Relaxed crystal structures

MgZn3Se4 (I-42m), relaxed in r2SCANh:
{"group": "I-42m", "cell": {"a": 5.737, "c": 11.46}, "sites": [["Mg", "2a", 0, 0, 0], ["Zn", "2b", 0, 0, 0.5], ["Zn", "4d", 0, 0.5, 0.25], ["Se", "8i", 0.2424, 0.2424, 0.3718]]}

Mg3Zn12GeSe16 (I-4m2), relaxed in r2SCANh:
{"group": "I-4m2", "cell": {"a": 8.151, "c": 23.019}, "sites": [["Mg", "2a", 0, 0, 0], ["Mg", "2b", 0, 0, 0.5], ["Mg", "2c", 0, 0.5, 0.25], ["Zn", "4e", 0, 0, 0.2497], ["Zn", "4f", 0, 0.5, 0.502], ["Zn", "16j", 0.2471, 0.2521, 0.1239], ["Ge", "2d", 0, 0.5, 0.75], ["Se", "8i", 0.2316, 0, 0.3179], ["Se", "8i", 0.2425, 0, 0.814], ["Se", "8i", 0.2562, 0, 0.0647], ["Se", "8i", 0.2606, 0, 0.5624]]}

SrMg3Zn12Se16 (I-4m2), relaxed in r2SCANh:
{"group": "I-4m2", "cell": {"a": 8.209, "c": 23.071}, "sites": [["Sr", "2a", 0, 0, 0], ["Mg", "2b", 0, 0, 0.5], ["Mg", "2c", 0, 0.5, 0.25], ["Mg", "2d", 0, 0.5, 0.75], ["Zn", "4e", 0, 0, 0.2449], ["Zn", "4f", 0, 0.5, 0.0022], ["Zn", "16j", 0.243, 0.2441, 0.6278], ["Se", "8i", 0.2354, 0, 0.6901], ["Se", "8i", 0.2467, 0, 0.1846], ["Se", "8i", 0.2583, 0, 0.4366], ["Se", "8i", 0.2807, 0, 0.926]]}

Mg3Zn12SiSe16 (I-4m2), relaxed in r2SCANh:
{"group": "I-4m2", "cell": {"a": 8.139, "c": 22.999}, "sites": [["Mg", "2a", 0, 0, 0], ["Mg", "2b", 0, 0, 0.5], ["Mg", "2c", 0, 0.5, 0.25], ["Zn", "4e", 0, 0, 0.2498], ["Zn", "4f", 0, 0.5, 0.5016], ["Zn", "16j", 0.2476, 0.2518, 0.1241], ["Si", "2d", 0, 0.5, 0.75], ["Se", "8i", 0.2349, 0, 0.3169], ["Se", "8i", 0.2427, 0, 0.814], ["Se", "8i", 0.2563, 0, 0.0645], ["Se", "8i", 0.2597, 0, 0.5627]]}

Mg4Zn12Se15S (Cm), relaxed in r2SCANh:
{"group": "Cm", "cell": {"a": 24.21, "b": 8.088, "c": 8.093, "beta": 109.48}, "sites": [["Mg", "2a", 0, 0, 0], ["Mg", "2a", 0.2476, 0, 0.7375], ["Mg", "2a", 0.497, 0, 0.4879], ["Mg", "2a", 0.7458, 0, 0.2384], ["Zn", "2a", 0.2474, 0, 0.2395], ["Zn", "2a", 0.4969, 0, 0.9889], ["Zn", "2a", 0.746, 0, 0.7351], ["Zn", "2a", 0.9995, 0, 0.483], ["Zn", "4b", 0.1197, 0.2424, 0.3618], ["Zn", "4b", 0.122, 0.2492, 0.8633], ["Zn", "4b", 0.3718, 0.251, 0.1124], ["Zn", "4b", 0.3733, 0.252, 0.6139], ["Se", "2a", 0.0607, 0, 0.7939], ["Se", "2a", 0.3112, 0, 0.0597], ["Se", "2a", 0.3126, 0, 0.5457], ["Se", "2a", 0.5612, 0, 0.295], ["Se", "2a", 0.5611, 0, 0.8099], ["Se", "2a", 0.8098, 0, 0.0432], ["Se", "2a", 0.8111, 0, 0.5592], ["Se", "4b", 0.1821, 0.2406, 0.1753], ["Se", "4b", 0.1822, 0.2558, 0.6718], ["Se", "4b", 0.4339, 0.2449, 0.9259], ["Se", "4b", 0.4338, 0.2596, 0.4226], ["S", "2a", 0.0614, 0, 0.3109]]}

Mg4Zn12TeSe15 (Cm), relaxed in r2SCANh:
{"group": "Cm", "cell": {"a": 24.391, "b": 8.162, "c": 8.154, "beta": 109.45}, "sites": [["Mg", "2a", 0, 0, 0], ["Mg", "2a", 0.2425, 0, 0.7569], ["Mg", "2a", 0.4943, 0, 0.5111], ["Mg", "2a", 0.7453, 0, 0.2641], ["Zn", "2a", 0.2429, 0, 0.2628], ["Zn", "2a", 0.4941, 0, 0.0098], ["Zn", "2a", 0.7451, 0, 0.76], ["Zn", "2a", 0.9981, 0, 0.525], ["Zn", "4b", 0.1191, 0.2516, 0.387], ["Zn", "4b", 0.1215, 0.2535, 0.8889], ["Zn", "4b", 0.3659, 0.2395, 0.1314], ["Zn", "4b", 0.3695, 0.2488, 0.636], ["Te", "2a", 0.931, 0, 0.2025], ["Se", "2a", 0.1783, 0, 0.4377], ["Se", "2a", 0.1804, 0, 0.9557], ["Se", "2a", 0.4303, 0, 0.1891], ["Se", "2a", 0.4304, 0, 0.7045], ["Se", "2a", 0.6805, 0, 0.4551], ["Se", "2a", 0.6829, 0, 0.9425], ["Se", "2a", 0.9299, 0, 0.6891], ["Se", "4b", 0.0599, 0.2454, 0.5805], ["Se", "4b", 0.06, 0.2619, 0.0752], ["Se", "4b", 0.3074, 0.2395, 0.3265], ["Se", "4b", 0.3071, 0.2546, 0.8204]]}

Mg3Zn12SnSe16 (I-4m2), relaxed in r2SCANh:
{"group": "I-4m2", "cell": {"a": 8.19, "c": 23.09}, "sites": [["Mg", "2a", 0, 0, 0], ["Mg", "2b", 0, 0, 0.5], ["Mg", "2c", 0, 0.5, 0.25], ["Zn", "4e", 0, 0, 0.2495], ["Zn", "4f", 0, 0.5, 0.5041], ["Zn", "16j", 0.2439, 0.2544, 0.3773], ["Sn", "2d", 0, 0.5, 0.75], ["Se", "8i", 0.2213, 0, 0.1778], ["Se", "8i", 0.2423, 0, 0.6863], ["Se", "8i", 0.2544, 0, 0.4348], ["Se", "8i", 0.2635, 0, 0.9393]]}

CaMg3Zn12Se16 (I-4m2), relaxed in r2SCANh:
{"group": "I-4m2", "cell": {"a": 8.174, "c": 23.026}, "sites": [["Ca", "2a", 0, 0, 0], ["Mg", "2b", 0, 0, 0.5], ["Mg", "2c", 0, 0.5, 0.25], ["Mg", "2d", 0, 0.5, 0.75], ["Zn", "4e", 0, 0, 0.2467], ["Zn", "4f", 0, 0.5, 0.0011], ["Zn", "16j", 0.2456, 0.246, 0.6268], ["Se", "8i", 0.238, 0, 0.6886], ["Se", "8i", 0.2452, 0, 0.1851], ["Se", "8i", 0.2578, 0, 0.4363], ["Se", "8i", 0.2726, 0, 0.9298]]}

Mg3Zn12SnSe16 (Cm), no spin, relaxed in r2SCANh:
{"group": "Cm", "cell": {"a": 24.29, "b": 8.176, "c": 8.121, "beta": 107.85}, "sites": [["Mg", "2a", 0, 0, 0], ["Mg", "2a", 0.4989, 0, 0.5001], ["Mg", "2a", 0.7493, 0, 0.2504], ["Zn", "2a", 0.2476, 0, 0.233], ["Zn", "2a", 0.749, 0, 0.7537], ["Zn", "2a", 0.0027, 0, 0.506], ["Zn", "2a", 0.4956, 0, 0.986], ["Zn", "4b", 0.3778, 0.2537, 0.1461], ["Zn", "4b", 0.3745, 0.2553, 0.631], ["Zn", "4b", 0.6197, 0.2407, 0.3582], ["Zn", "4b", 0.6251, 0.2504, 0.8688], ["Sn", "2a", 0.2555, 0, 0.7], ["Se", "2a", 0.188, 0, 0.922], ["Se", "2a", 0.1683, 0, 0.3578], ["Se", "4b", 0.8196, 0.2236, 0.8399], ["Se", "2a", 0.6849, 0, 0.4469], ["Se", "2a", 0.685, 0, 0.9329], ["Se", "4b", 0.312, 0.2414, 0.3236], ["Se", "2a", 0.4356, 0, 0.1824], ["Se", "2a", 0.4315, 0, 0.688], ["Se", "4b", 0.5637, 0.2545, 0.5637], ["Se", "2a", 0.9366, 0, 0.681], ["Se", "2a", 0.9392, 0, 0.2076], ["Se", "4b", 0.0602, 0.2633, 0.0506]]}
